Relaxed point defects in Ca6Li16Pd7 (Fm-3m)

Each is one defect in a periodic cell, named by the atoms that it adds and removes. Nearby atoms may have rearranged, and its site needn't be the most stable one. Unless it was free, the lattice is the bulk crystal's, which may come from another functional.

One interstitial H atom (Ca6HLi16Pd7, net moment 0.5 μB), relaxed in r2SCAN with the lattice free:
30
Lattice="-6.4629 0 6.4629 0 -6.4629 6.4629 12.9259 12.9259 -12.9258" pbc="T T T"
Pd 9.697 9.695 -6.484
Li 8.033 8.031 -4.917
Pd 9.697 6.463 -3.253
Pd 6.466 9.695 -3.253
Ca 6.466 6.463 -2.717
Li 4.216 4.214 -2.271
Li 8.715 4.214 -2.271
Li 4.216 8.713 -2.271
Pd 3.234 3.232 -0.022
Ca 6.466 3.768 -0.022
Ca 3.77 6.463 -0.022
H 6.466 6.463 -0.022
Li 4.898 1.568 1.546
Li 1.57 4.896 1.546
Li 2.252 2.25 2.228
Li 4.216 4.214 2.228
Ca 0.003 0 2.674
Pd 3.234 0 3.21
Pd 0.003 3.232 3.21
Li -1.565 -1.567 4.874
Li 1.57 -1.567 4.874
Li -1.565 1.568 4.874
Li 1.57 1.568 4.874
Ca 0.003 -3.767 6.441
Ca -3.765 0 6.441
Pd 0.003 0 6.441
Li -1.565 -1.567 8.009
Li -2.247 -4.213 8.691
Li -4.211 -2.249 8.691
Li -4.211 -4.213 10.655
